Relaxed structures: P3112 V6C5(0001) on P6/mmm YCo5(0001)

1 cell of V6C5(0001) on 1 of YCo5(0001), with [2-1-10] along [11-20]; the film is strained by −3.0% and −3.0% in the plane and +2.0% along its normal. The learned potential PET-MAD placed the film on the substrate, for up to three pairs of terminations. DFT then relaxed up to 6 Å on each side of the interface, with the rest of the substrate held and the rest of the film rigid, and the same atoms of each slab alone.

The interface (15 C, 15 Co, 18 V and 3 Y atoms), relaxed in r2SCAN+rVV10:
51
Lattice="4.9212 0 0 -2.4606 4.2618 0 0 0 38.4" pbc="T T F"
Y 0 0 6.753
Co 2.461 1.421 6.753
Co 0 2.841 6.753
Co 2.461 0 8.697
Co -1.23 2.131 8.697
Co 1.23 2.131 8.697
Y 0 0 10.641
Co 2.461 1.421 10.641
Co 0 2.841 10.641
Co 2.438 0.017 12.6
Co 3.665 2.146 12.586
Co 1.204 2.156 12.584
Co 2.411 1.522 14.508
Co -0.057 2.823 14.518
Y 4.887 0.042 14.607
Co 2.583 0.075 16.392
Co 0.946 2.066 16.504
Co 3.398 2.344 16.492
C 0.966 0.091 17.178
V 4.395 0.133 18.423
V 1.892 1.483 18.642
V -0.57 3.021 18.576
C 2.711 0.123 19.719
C 0.25 1.532 19.688
C 2.701 2.967 19.679
V 0.994 0.033 20.892
V 3.624 1.541 20.867
V 1.016 3.042 20.863
C 4.339 0.128 22.118
C -0.581 2.956 22.118
V 2.74 0.026 23.343
V 2.745 3.062 23.349
V 0.13 1.55 23.413
C 1.041 0.134 24.542
C 3.505 1.549 24.54
C 1.051 2.964 24.542
V 4.262 0.041 25.741
V 1.962 1.552 25.673
V -0.646 3.07 25.733
C 2.673 0.132 26.974
C 2.676 2.973 26.971
V 1.087 0.06 28.222
V 3.413 1.554 28.165
V 1.088 3.045 28.222
C 4.321 0.136 29.401
C 1.88 1.553 29.41
C -0.602 2.969 29.402
V 2.74 0.217 30.541
V 0.143 1.553 30.464
V 2.735 2.892 30.543
C 3.537 1.548 31.661

The strained slab of P3112 V6C5(0001) alone (15 C and 18 V atoms), relaxed in r2SCAN+rVV10:
33
Lattice="4.9212 0 0 -2.4606 4.2618 0 0 0 28" pbc="T T F"
C 1.009 0.137 6.888
V 4.379 0.15 7.989
V -0.668 3.06 7.987
V 1.794 1.492 8.061
C 2.641 0.141 9.135
C 0.2 1.552 9.139
C 2.657 2.992 9.133
V 3.565 1.561 10.335
V 0.965 3.063 10.328
V 0.963 0.057 10.358
C 4.296 0.143 11.577
C -0.626 2.972 11.576
V 2.696 0.042 12.802
V 2.701 3.078 12.808
V 0.086 1.567 12.873
C 0.998 0.15 14.002
C 3.461 1.565 13.999
C 1.008 2.98 14.001
V 1.918 1.568 15.133
V 4.219 0.057 15.2
V -0.689 3.086 15.192
C 2.629 0.148 16.433
C 2.633 2.989 16.43
V 3.37 1.57 17.624
V 1.044 0.076 17.681
V 1.044 3.061 17.681
C 4.277 0.152 18.86
C 1.837 1.569 18.869
C -0.645 2.986 18.861
V 0.099 1.57 19.923
V 2.697 0.233 20
V 2.692 2.908 20.002
C 3.494 1.564 21.12

The interface (15 C, 15 Co, 18 V and 3 Y atoms), relaxed in r2SCAN+rVV10:
51
Lattice="4.9212 0 0 -2.4606 4.2618 0 0 0 38.4" pbc="T T F"
Co 2.461 0 6.548
Co -1.23 2.131 6.548
Co 1.23 2.131 6.548
Y 0 0 8.492
Co 2.461 1.421 8.492
Co 0 2.841 8.492
Co 2.461 0 10.436
Co -1.23 2.131 10.436
Co 1.23 2.131 10.436
Y 0.015 0.029 12.355
Co 2.502 1.438 12.412
Co -0.015 2.883 12.408
Co 1.257 2.193 14.332
Co 2.489 0.074 14.378
Co -1.191 2.201 14.383
Y 0.022 0.055 15.968
Co 2.611 1.473 16.471
Co -0.036 3.015 16.455
C 1.001 1.766 17.408
V 1.769 0.357 18.652
V -0.61 1.732 18.652
V 1.759 3.087 18.769
C 0.152 0.304 19.822
C 2.612 1.719 19.832
C 0.149 3.142 19.834
V 3.383 0.386 21.001
V 0.916 1.631 21.026
V -1.395 3.145 21.009
C 1.792 0.291 22.256
C -0.669 1.725 22.257
V 0.197 0.395 23.489
V 2.653 1.621 23.483
V 0.043 3.145 23.554
C 3.425 0.297 24.683
C 0.954 1.728 24.683
C -1.504 3.144 24.68
V 1.875 3.147 25.814
V 1.728 0.402 25.873
V -0.746 1.635 25.881
C 0.129 0.305 27.111
C 2.586 1.727 27.114
V -1.595 3.148 28.305
V 3.461 0.378 28.362
V 1 1.655 28.362
C 1.772 0.302 29.542
C -0.688 1.73 29.541
C 1.793 3.148 29.55
V 0.056 3.148 30.605
V 0.188 0.224 30.683
V 2.653 1.812 30.681
C -1.471 3.142 31.801
